Relaxed structures from a DFT study of an O vacancy near the interface of amorphous Al2O3 on amorphous In3GaZn2O8

They can include metastable forms and reference structures, such as a clean host or a free molecule. Learned potentials proposed many of the starting structures, and made any amorphous part.

A periodic cell (Al52Ga10In30O157Zn20), relaxed in r2SCAN:
269
Lattice="11 0 0 0 11 0 0 0 26.1985" pbc="T T T"
O 7.62 9.511 0.236
In 8.154 3.467 0.409
O 0.207 10.026 0.386
Zn 3.434 0.271 0.616
O 5.481 7.163 0.551
In 2.533 3.694 0.722
O 5.894 3.114 1.047
O 9.305 5.028 1.015
Ga 5.705 5.263 1.062
In 9.41 8.976 1.135
Zn 7.517 0.37 1.167
In 3.409 7.417 1.158
O 1.258 7.702 1.155
O 3.829 5.21 1.424
In 0.144 5.9 1.502
O 9.016 2.049 1.664
O 3.215 9.639 1.688
O 3.191 1.907 1.818
Zn 10.923 2.32 1.817
Zn 1.308 9.694 2.111
O 5.956 0.067 2.346
O 0.985 3.884 2.308
O 9.486 7.349 2.377
O 8.83 10.456 2.574
O 0.794 0.689 2.677
In 5.276 2.002 2.729
O 6.534 5.615 2.71
Zn 8.459 5.624 2.696
O 3.924 7.233 3.184
Ga 2.313 1.472 3.486
Zn 8.813 2.689 3.539
Zn 4.132 5.147 3.45
O 0.596 6.431 3.638
In 4.263 9.424 3.554
O 0.181 9.321 3.679
Ga 10.197 10.934 3.757
O 7.116 1.93 3.918
O 9.427 4.452 4.015
O 4.707 3.449 4.096
Ga 10.201 7.621 4.148
O 3.659 0.391 4.209
O 6.137 8.884 4.182
In 7.196 10.674 4.188
In 0.641 4.352 4.378
Zn 2.331 7.072 4.379
O 10.024 1.542 4.599
In 6.409 6.862 4.588
O 2.661 5.23 4.834
O 1.783 2.52 4.91
O 8.542 7.115 5.007
O 2.946 8.718 5.222
Zn 1.161 9.412 5.431
O 8.965 10.199 5.44
In 6.273 2.888 5.582
O 6.825 4.987 5.663
O 10.85 8.018 5.933
Zn 4.322 0.492 6.049
O 6.373 0.464 6.019
In 8.94 4.957 6.086
In 3.098 3.897 6.28
O 0.101 4.799 6.35
O 5.13 6.914 6.279
In 9.12 1.076 6.481
Zn 1.179 1.541 6.55
O 4.5 2.374 6.599
O 8.089 2.961 6.751
In 8.901 8.396 6.857
O 1.166 10.617 6.882
Zn 0.378 6.517 7.144
In 3.882 8.253 7.156
Zn 5.85 5.472 7.328
O 10.606 1.964 7.525
O 4.284 10.311 7.634
O 9.345 6.398 7.668
O 2.11 2.791 7.778
O 1.782 7.735 7.909
O 7.173 8.742 7.97
In 6.421 10.752 8.046
O 4.154 4.695 8.094
Ga 0.922 9.445 8.254
O 8.353 0.553 8.396
In 3.999 2.515 8.712
O 10.161 9.127 8.809
O 5.937 1.697 8.939
In 7.769 2.775 8.865
O 6.816 4.815 8.926
In 0.354 3.013 9.104
Zn 8.623 5.595 9.275
O 4.367 8.022 9.273
O 9.437 3.855 9.748
Zn 2.284 7.474 9.848
In 6.561 8.138 9.905
O 1.795 9.65 9.877
In 3.929 10.115 9.88
O 3.216 1.093 10.05
In 4.82 5.198 10.059
In 9.229 0.064 10.211
O 6.062 10.184 10.242
O 10.8 1.37 10.446
O 1.776 3.706 10.438
O 8.505 7.184 10.448
Ga 10.161 8.033 10.363
Zn 1.432 0.423 10.683
O 4.614 3.248 10.736
O 0.537 6.889 10.671
Zn 5.961 1.7 10.945
O 7.944 1.697 10.916
O 3.2 6.275 11.096
O 6.02 6.468 11.188
Ga 2.977 2.688 11.55
O 9.87 9.494 11.555
In 9.268 2.977 11.865
In 1.424 5.275 11.874
O 3.739 9.508 12.002
Zn 7.86 6.379 12.17
In 4.492 7.462 12.304
O 2.075 1.239 12.354
O 10.778 4.127 12.568
O 5.273 1.213 12.674
O 7.959 4.531 12.688
O 6.263 8.555 12.685
Zn 5.555 10.335 12.657
O 2.838 3.994 12.865
O 10.003 1.438 13.349
Ga 9.933 8.913 13.312
Ga 0.829 1.416 13.64
O 8.707 7.516 13.572
In 2.448 9.462 13.61
O 0.632 8.322 13.749
O 3.386 7.53 14.011
Ga 5.858 1.983 14.197
O 1.059 5.588 14.237
O 5.581 3.842 14.267
Al 0.001 4.217 14.292
Al 7.361 4.182 14.286
Zn 3.755 4.473 14.371
O 7.656 2.419 14.522
In 7.139 8.565 14.562
O 6.34 10.501 14.64
O 1.259 10.888 14.573
O 0.895 2.81 14.831
O 9.389 9.917 14.814
Al 0.793 7.09 15.011
In 9.148 1.098 15.233
O 9.556 4.432 15.334
O 7.267 5.642 15.387
O 3.111 9.417 15.7
Al 3.653 7.668 15.833
O 5.222 1.575 15.94
O 4.026 5.796 15.893
O 10.232 7.258 15.884
O 5.628 7.698 15.931
Al 8.938 6.034 15.982
Al 1.836 10.515 16.234
Al 6.127 0.074 16.262
O 3.005 3.562 16.291
O 1.941 6.991 16.329
Al 9.767 8.958 16.283
Al 5.738 5.881 16.398
Al 1.278 2.668 16.588
O 8.092 8.431 16.624
Al 2.356 5.241 16.68
O 7.81 0.413 16.764
O 2.121 1.133 16.812
O 10.426 2.057 16.892
Al 4.547 2.914 16.919
O 0.284 9.713 16.924
O 0.667 4.405 17.011
Al 9.784 3.743 17.207
O 5.712 4.231 17.246
O 5.513 9.867 17.393
Al 6.536 8.294 17.479
O 8.87 5.308 17.614
O 8.026 2.964 17.757
O 3.889 7.769 17.896
O 6.584 6.459 17.984
Al 7.261 4.524 18.105
O 2.6 10.262 18.194
Al 7.879 1.304 18.275
Al 4.095 9.429 18.323
O 4.213 2.089 18.423
O 2.528 5.327 18.461
Al 2.564 1.164 18.616
O 1.445 2.624 18.633
Al 0.819 9.64 18.636
Al 2.669 7.001 18.91
O 10.207 3.635 19.046
O 6.454 0.676 19.147
Al 1.063 4.399 19.059
Al 10.785 1.913 19.174
O 6.829 8.613 19.243
O 9.274 0.903 19.263
O 1.33 8.078 19.257
O 0.802 0.27 19.407
O 10.159 9.169 19.35
O 0.099 5.839 19.606
Al 7.209 6.88 19.693
Al 5.082 1.664 19.924
O 7.482 4.817 19.874
Al 9.439 5.095 19.911
Al 10.646 7.53 20.006
O 8.92 6.869 20.092
O 4.498 9.447 20.14
Al 6.394 10.086 20.243
O 3.295 0.979 20.345
Al 9.495 10.484 20.286
O 3.341 6.823 20.544
O 0.139 2.012 20.94
O 5.902 2.936 20.94
O 1.785 4.169 20.906
O 5.894 6.473 20.86
O 7.976 10.297 21.084
Al 1.034 0.442 21.209
Al 4.761 7.827 21.25
Al 6.128 4.718 21.263
O 5.539 0.506 21.368
Al 3.863 10.667 21.421
Al 2.847 5.431 21.537
O 9.826 4.621 21.612
O 2.128 9.985 21.722
O 10.533 10.581 21.732
O 0.089 7.592 21.766
O 6.103 8.859 21.929
Al 1.091 2.939 22.025
O 4.293 4.611 22.127
Al 1.752 8.129 22.345
Al 6.402 1.838 22.354
Al 0.056 5.715 22.523
Al 7.468 9.64 22.631
O 1.667 1.32 22.719
O 8.113 2.319 22.694
O 1.804 6.253 22.733
O 3.61 8.095 22.659
O 7.153 4.918 22.828
Al 8.793 4.107 22.972
O 3.98 10.791 23.241
Al 10.347 9.96 23.332
O 0.641 3.952 23.366
O 8.928 8.914 23.365
O 6.926 0.082 23.573
Al 2.267 10.877 23.59
O 5.584 2.7 23.725
O 9.699 5.86 23.717
Al 4.483 4.17 23.826
O 0.966 9.289 23.851
O 4.892 6.021 24.185
Al 8.561 1.551 24.253
Al 6.649 5.793 24.298
Al 9.179 7.393 24.334
Al 4.115 7.667 24.28
O 10.006 0.389 24.422
Al 5.336 10.671 24.353
O 9.348 3.308 24.591
O 7.485 7.237 24.797
O 5.325 8.943 24.779
Al 0.081 3.743 25.027
O 2.075 0.238 25.285
O 3.905 3.44 25.313
O 2.731 7.914 25.313
O 7.424 1.706 25.616
Al 5.532 2.389 25.577
O 10.304 7.866 25.555
Al 0.385 0.554 25.665
O 4.963 0.703 25.705
O 6.703 4.752 25.675
Al 1.007 8.459 25.686
Al 6.521 8.285 25.921
O 0.42 2.265 26.027
O 1.012 4.896 25.975

A periodic cell (Al52Ga10In30O157Zn20, charge +2), relaxed in r2SCAN:
269
Lattice="11 0 0 0 11 0 0 0 26.1985" pbc="T T T"
O 7.611 9.38 0.278
In 8.464 3.307 0.4
O 0.199 9.98 0.35
O 5.384 7.117 0.462
Zn 3.526 0.186 0.68
In 2.404 3.539 0.691
O 6.157 3.237 0.834
Ga 5.571 5.247 0.882
O 9.118 5.091 0.972
In 3.34 7.365 1.081
O 1.216 7.651 1.126
In 9.42 8.878 1.146
Zn 7.59 0.193 1.183
O 3.745 5.048 1.324
In 0.045 5.887 1.463
O 3.22 9.573 1.718
O 3.29 1.883 1.839
O 9.108 1.93 1.752
Zn 0.014 2.107 1.838
Zn 1.287 9.657 2.054
O 5.992 0.112 2.302
O 0.91 3.78 2.295
O 9.439 7.26 2.416
In 5.418 2.073 2.6
O 6.402 5.582 2.604
O 8.835 10.354 2.604
O 0.899 0.593 2.726
Zn 8.33 5.566 2.704
O 3.872 7.137 3.106
Zn 4.156 5.088 3.367
Ga 2.409 1.42 3.513
Zn 8.88 2.636 3.582
O 0.581 6.354 3.604
In 4.2 9.313 3.575
O 0.18 9.241 3.663
Ga 10.177 10.824 3.824
O 7.158 1.912 3.903
O 4.762 3.393 3.996
O 9.399 4.432 3.997
Ga 10.189 7.542 4.145
O 6.113 8.853 4.124
In 7.166 10.656 4.183
O 3.66 0.272 4.253
In 0.654 4.288 4.337
Zn 2.307 6.974 4.327
O 10.077 1.466 4.613
In 6.405 6.834 4.568
O 2.697 5.147 4.782
O 1.817 2.476 4.908
O 8.514 7.086 5.015
O 2.911 8.603 5.203
Zn 1.156 9.35 5.423
O 8.953 10.182 5.433
In 6.263 2.858 5.552
O 6.819 4.957 5.616
O 10.829 7.967 5.91
O 6.384 0.464 6.005
Zn 4.328 0.492 6.058
In 8.947 4.909 6.081
O 5.113 6.871 6.227
In 3.037 3.905 6.328
O 0.134 4.797 6.287
In 9.145 1.058 6.503
Zn 1.162 1.532 6.555
O 4.486 2.391 6.566
O 8.069 2.936 6.729
O 1.093 10.599 6.839
In 8.918 8.347 6.867
Zn 0.381 6.492 7.142
In 3.883 8.209 7.133
Zn 5.846 5.44 7.299
O 10.59 2.09 7.465
O 4.303 10.259 7.575
O 9.353 6.329 7.652
O 2.11 2.749 7.8
O 1.786 7.722 7.867
O 7.168 8.704 7.897
In 6.441 10.732 8.027
O 4.137 4.702 8.073
Ga 0.919 9.439 8.239
O 8.377 0.53 8.399
In 4.008 2.496 8.713
O 10.164 9.063 8.739
O 5.956 1.693 8.916
In 7.767 2.779 8.864
O 6.805 4.822 8.893
In 0.349 2.984 9.155
O 4.405 7.98 9.204
Zn 8.629 5.568 9.295
O 9.416 3.825 9.755
Zn 2.23 7.5 9.841
In 6.564 8.107 9.85
O 1.82 9.604 9.841
In 3.974 10.052 9.864
O 3.296 1.005 9.978
In 4.76 5.228 10.054
O 6.112 10.148 10.146
In 9.22 0.109 10.256
O 10.896 1.252 10.316
Ga 10.126 8.049 10.345
O 1.79 3.766 10.42
O 8.477 7.191 10.4
O 0.48 6.879 10.603
Zn 1.549 0.416 10.684
O 4.59 3.258 10.701
Zn 5.926 1.667 10.93
O 7.936 1.71 10.914
O 3.174 6.341 11.065
O 5.991 6.492 11.15
O 9.825 9.515 11.51
Ga 2.973 2.822 11.606
In 1.383 5.344 11.88
In 9.162 3.004 11.98
O 3.749 9.54 11.988
Zn 7.831 6.48 12.185
O 2.102 1.342 12.319
In 4.49 7.477 12.325
O 10.804 4.042 12.513
O 5.288 1.243 12.673
O 7.947 4.631 12.675
O 6.256 8.571 12.696
Zn 5.514 10.353 12.775
O 2.902 4.16 12.858
O 10.028 1.433 13.318
Ga 9.94 9.008 13.313
O 8.716 7.61 13.527
Ga 0.854 1.485 13.635
In 2.48 9.524 13.645
O 0.647 8.426 13.69
O 0.927 5.722 14.036
O 3.395 7.586 14.016
Ga 5.88 2.055 14.188
O 5.608 3.906 14.236
Al 0.002 4.27 14.241
Al 7.384 4.26 14.293
O 7.703 2.476 14.408
Zn 3.776 4.505 14.445
In 7.158 8.609 14.585
O 6.339 10.545 14.639
O 1.319 10.982 14.581
O 0.977 2.914 14.777
O 9.417 9.988 14.821
Al 0.788 7.166 14.944
In 9.171 1.164 15.245
O 9.554 4.495 15.263
O 7.281 5.725 15.377
O 3.116 9.472 15.709
O 10.237 7.339 15.834
O 5.252 1.657 15.931
O 4.056 5.87 15.928
Al 3.653 7.726 15.864
O 5.637 7.768 15.94
Al 8.971 6.093 15.956
O 1.941 7.017 16.236
Al 6.13 0.143 16.264
O 3.046 3.643 16.304
Al 9.797 9.032 16.307
Al 1.859 10.588 16.282
Al 5.762 5.956 16.427
Al 1.31 2.741 16.562
O 8.104 8.512 16.619
Al 2.393 5.331 16.74
O 7.814 0.471 16.754
O 2.141 1.216 16.839
O 10.462 2.131 16.772
Al 4.564 2.959 16.969
O 0.705 4.474 16.975
O 0.316 9.767 16.962
Al 9.822 3.784 17.182
O 5.745 4.284 17.244
O 5.5 9.946 17.372
Al 6.532 8.397 17.469
O 8.913 5.355 17.566
O 8.077 3.002 17.651
O 3.896 7.841 17.945
Al 7.323 4.554 18.048
O 6.625 6.523 17.99
O 2.598 10.335 18.197
Al 7.883 1.372 18.271
Al 4.11 9.519 18.372
O 4.202 2.136 18.465
O 2.558 5.435 18.502
Al 2.547 1.229 18.684
O 1.456 2.712 18.668
Al 0.887 9.707 18.704
O 10.23 3.682 19.017
Al 1.098 4.491 19.073
Al 2.804 7.059 19.099
O 6.457 0.793 19.168
Al 10.814 1.986 19.248
O 6.824 8.728 19.219
O 9.287 0.984 19.259
O 1.415 8.126 19.346
O 10.204 9.234 19.347
O 0.804 0.376 19.451
O 0.086 5.912 19.531
Al 7.223 7.049 19.648
O 7.62 4.698 19.808
Al 9.467 5.145 19.865
Al 5.025 1.676 19.99
O 8.911 6.915 20.029
Al 10.654 7.585 19.963
O 4.522 9.671 20.108
Al 6.331 10.173 20.262
Al 9.506 10.549 20.268
O 3.295 1.04 20.441
O 3.514 6.768 20.721
O 1.764 4.347 20.914
O 6.051 6.439 20.857
O 0.123 2.108 21.012
O 5.825 3.045 20.993
O 7.982 10.297 21.047
Al 6.425 4.719 21.13
Al 1.012 0.546 21.327
O 5.615 0.572 21.435
Al 3.689 10.569 21.519
O 9.844 4.716 21.588
O 1.933 10.049 21.561
Al 4.883 7.62 21.652
O 10.99 7.667 21.725
Al 2.837 5.482 21.759
O 10.451 10.692 21.78
Al 1.083 3.126 21.998
O 6.108 8.907 21.956
Al 6.439 1.921 22.283
Al 1.634 8.36 22.332
O 4.038 4.513 22.546
Al 0.034 5.893 22.492
O 3.506 8.618 22.555
Al 7.522 9.627 22.585
O 8.141 2.345 22.688
O 1.728 1.62 22.786
O 7.176 4.894 22.798
O 1.772 6.485 22.772
Al 8.863 4.203 22.996
O 3.988 0.17 23.315
Al 10.341 9.864 23.29
O 0.628 4.117 23.353
O 5.012 6.862 23.371
O 8.88 8.851 23.428
O 7.103 0.051 23.639
O 9.675 5.885 23.708
O 5.666 2.484 23.85
O 0.763 9.031 23.895
Al 4.446 3.818 24.026
Al 6.326 5.919 23.979
Al 2.84 1.278 24.09
Al 8.552 1.333 24.102
Al 4 8.091 24.148
Al 5.409 10.774 24.282
O 10.035 0.319 24.387
Al 9.082 7.337 24.41
O 9.358 3.358 24.605
O 5.299 9.117 24.846
O 7.386 7.046 24.86
O 3.28 2.858 24.951
Al 0.1 3.746 24.965
O 5.505 4.821 25.113
O 2.717 7.952 25.314
O 2.151 0.335 25.395
Al 0.412 0.48 25.576
Al 5.974 2.158 25.59
Al 0.929 8.375 25.607
O 7.664 1.564 25.657
O 10.196 7.713 25.701
O 5.081 0.683 25.778
Al 6.461 8.239 25.869
O 0.384 2.224 25.988
O 0.951 4.861 26.021

A periodic cell (Al52Ga10In30O157Zn20, charge +2), relaxed in r2SCAN:
269
Lattice="11 0 0 0 11 0 0 0 26.1985" pbc="T T T"
O 7.569 9.354 0.281
O 0.176 10.028 0.269
In 8.315 3.335 0.404
O 5.312 7.065 0.391
Zn 3.473 0.175 0.66
In 2.442 3.573 0.782
O 9.062 5.122 0.943
Ga 5.544 5.215 0.929
O 6.084 3.257 0.992
Zn 7.324 0.152 1.092
In 9.438 8.987 1.106
In 3.305 7.369 1.174
O 1.175 7.682 1.161
O 3.723 5.125 1.428
In 0.005 5.891 1.43
O 9.142 2.024 1.712
Zn 0.028 2.091 1.69
O 3.191 9.564 1.772
O 3.255 1.836 1.916
Zn 1.252 9.718 2.008
O 0.888 3.775 2.288
O 5.895 0.083 2.413
O 9.429 7.33 2.356
O 6.39 5.659 2.627
O 8.774 10.431 2.569
O 0.835 0.612 2.725
In 5.348 2.071 2.691
Zn 8.32 5.627 2.68
O 3.897 7.175 3.183
Zn 4.147 5.129 3.431
Ga 2.344 1.409 3.54
Zn 8.87 2.67 3.525
O 0.553 6.373 3.586
O 0.139 9.283 3.642
In 4.2 9.364 3.606
Ga 10.162 10.896 3.742
O 7.145 1.942 3.905
O 9.373 4.47 3.975
O 4.725 3.431 4.087
Ga 10.171 7.585 4.098
O 6.093 8.886 4.213
In 7.174 10.673 4.186
O 3.578 0.276 4.326
In 0.615 4.305 4.323
Zn 2.272 7.006 4.336
O 10.032 1.496 4.611
In 6.371 6.856 4.565
O 2.643 5.176 4.803
O 1.778 2.493 4.92
O 8.5 7.107 4.979
O 2.88 8.622 5.228
Zn 1.122 9.389 5.388
O 8.934 10.188 5.445
In 6.277 2.868 5.576
O 6.806 4.976 5.628
O 10.818 7.983 5.889
O 6.382 0.492 6.018
In 8.924 4.954 6.047
Zn 4.321 0.497 6.083
In 3.056 3.878 6.278
O 0.086 4.79 6.288
O 5.103 6.883 6.253
In 9.123 1.069 6.483
Zn 1.154 1.528 6.559
O 4.496 2.387 6.595
O 8.085 2.961 6.741
In 8.896 8.375 6.823
O 1.124 10.597 6.842
Zn 0.364 6.5 7.104
In 3.857 8.22 7.132
Zn 5.835 5.446 7.303
O 10.588 2 7.521
O 9.332 6.373 7.637
O 4.301 10.267 7.606
O 2.102 2.77 7.785
O 1.76 7.718 7.881
O 7.168 8.724 7.91
In 6.433 10.742 8.031
O 4.132 4.7 8.076
Ga 0.915 9.439 8.23
O 8.361 0.542 8.392
In 4 2.518 8.712
O 10.157 9.113 8.767
O 5.95 1.7 8.924
In 7.772 2.782 8.858
O 6.804 4.823 8.899
In 0.355 3.001 9.131
O 4.379 7.99 9.219
Zn 8.624 5.586 9.263
O 9.426 3.848 9.745
Zn 2.24 7.497 9.837
In 6.557 8.111 9.838
O 1.812 9.628 9.841
In 3.956 10.079 9.859
O 3.27 1.044 10
In 4.772 5.225 10.042
In 9.251 0.095 10.206
O 6.093 10.149 10.177
Ga 10.134 8.052 10.342
O 10.867 1.321 10.396
O 1.792 3.751 10.42
O 8.482 7.198 10.399
O 0.493 6.893 10.629
Zn 1.513 0.427 10.675
O 4.604 3.264 10.712
Zn 5.948 1.685 10.919
O 7.953 1.703 10.905
O 3.18 6.328 11.072
O 6 6.489 11.143
O 9.844 9.519 11.517
Ga 2.981 2.78 11.579
In 9.215 2.993 11.918
In 1.4 5.328 11.87
O 3.763 9.537 11.988
Zn 7.851 6.462 12.165
O 2.113 1.305 12.331
In 4.496 7.481 12.3
O 10.81 4.059 12.523
O 5.309 1.227 12.656
O 7.982 4.616 12.682
O 6.274 8.546 12.698
Zn 5.567 10.339 12.707
O 2.886 4.108 12.853
O 10.047 1.439 13.33
Ga 9.966 8.989 13.303
O 8.747 7.587 13.527
Ga 0.871 1.469 13.638
In 2.503 9.528 13.642
O 0.672 8.417 13.71
O 3.416 7.585 14.01
O 0.972 5.694 14.07
Ga 5.899 2.04 14.16
O 5.614 3.896 14.236
Al 0.023 4.256 14.244
Al 7.386 4.242 14.279
O 7.71 2.47 14.438
Zn 3.783 4.505 14.403
In 7.194 8.598 14.567
O 6.384 10.533 14.61
O 1.339 10.969 14.598
O 0.983 2.895 14.79
O 9.445 9.961 14.824
Al 0.814 7.152 14.95
In 9.184 1.136 15.223
O 9.619 4.471 15.332
O 7.327 5.678 15.412
O 3.148 9.459 15.732
Al 3.676 7.71 15.836
O 5.266 1.631 15.898
O 4.081 5.855 15.911
O 10.27 7.311 15.861
O 5.661 7.741 15.937
Al 9.01 6.063 15.998
Al 6.157 0.126 16.229
O 1.97 7.01 16.245
O 3.057 3.636 16.289
Al 9.823 9.008 16.311
Al 1.881 10.575 16.286
Al 5.786 5.935 16.417
Al 1.336 2.711 16.554
O 8.129 8.478 16.613
O 7.839 0.446 16.739
Al 2.44 5.327 16.728
O 2.187 1.204 16.839
O 10.496 2.08 16.799
Al 4.586 2.945 16.911
O 0.74 4.436 17.029
O 0.346 9.747 16.967
Al 9.84 3.726 17.182
O 5.761 4.262 17.226
O 5.528 9.932 17.346
Al 6.554 8.377 17.447
O 8.108 2.982 17.635
O 8.952 5.319 17.63
Al 7.327 4.526 18.033
O 6.651 6.491 17.995
O 3.919 7.821 17.985
Al 7.921 1.349 18.245
O 2.6 10.333 18.205
Al 4.117 9.515 18.319
O 4.246 2.142 18.416
O 2.583 5.435 18.494
Al 2.603 1.237 18.684
O 1.467 2.655 18.695
Al 0.899 9.676 18.708
Al 1.094 4.489 18.972
O 6.492 0.807 19.145
O 10.258 3.608 19.06
Al 2.829 7.041 19.142
O 9.308 0.914 19.244
Al 10.859 1.883 19.247
O 6.845 8.717 19.192
O 10.173 9.146 19.261
O 0.033 5.915 19.398
O 1.45 8.135 19.449
O 0.807 0.28 19.556
Al 9.444 5.131 19.746
Al 7.2 7.049 19.661
O 7.646 4.628 19.795
Al 5.082 1.736 19.936
Al 10.635 7.545 19.945
O 4.539 9.746 20.035
O 8.881 6.862 20.1
Al 6.338 10.171 20.201
Al 9.457 10.436 20.215
O 3.345 1.146 20.411
O 1.624 4.411 20.824
O 6.018 6.385 20.833
O 3.456 6.706 20.801
O 5.824 3.057 20.997
O 7.94 10.257 21.038
O 0.124 1.993 21.083
Al 6.474 4.697 21.116
O 5.613 0.589 21.394
Al 3.868 10.752 21.4
Al 0.868 0.442 21.483
O 9.927 4.569 21.584
Al 0.435 3.509 21.719
Al 4.857 7.51 21.745
O 0.003 7.593 21.706
O 2.103 10.121 21.741
O 10.403 10.455 21.706
Al 2.749 5.37 21.801
O 6.046 8.843 21.915
Al 6.38 1.928 22.323
Al 1.658 8.168 22.31
Al 10.983 5.944 22.575
Al 7.455 9.57 22.579
O 3.887 4.422 22.651
O 3.409 8.391 22.724
O 8.092 2.309 22.78
O 7.215 4.866 22.764
O 1.704 6.377 22.842
Al 8.837 4.119 23.088
O 4.006 10.934 23.232
O 0.615 4.016 23.35
Al 10.279 9.894 23.336
O 1.05 0.753 23.353
O 5.072 6.74 23.408
O 8.856 8.803 23.382
O 9.585 5.882 23.648
Al 2.33 10.561 23.627
O 7.02 10.975 23.644
O 5.553 2.373 23.829
O 0.864 9.091 23.83
Al 6.415 5.846 24.02
Al 4.428 3.757 24.094
Al 8.34 1.213 24.207
Al 4.039 7.896 24.277
Al 9.064 7.339 24.419
Al 5.346 10.752 24.356
O 9.804 0.226 24.465
O 9.373 3.396 24.684
O 5.288 9.049 24.84
O 7.401 7.029 24.89
Al 0.141 3.668 24.988
O 5.691 4.714 25.128
Al 0.543 0.53 25.222
O 2.692 7.855 25.363
O 2.241 10.843 25.376
O 3.804 2.967 25.52
O 10.242 7.753 25.613
O 7.443 1.63 25.695
Al 5.591 2.251 25.693
Al 0.954 8.437 25.666
O 5.125 0.56 25.899
O 0.576 2.164 25.913
Al 6.441 8.196 25.887
O 0.95 4.836 26.018
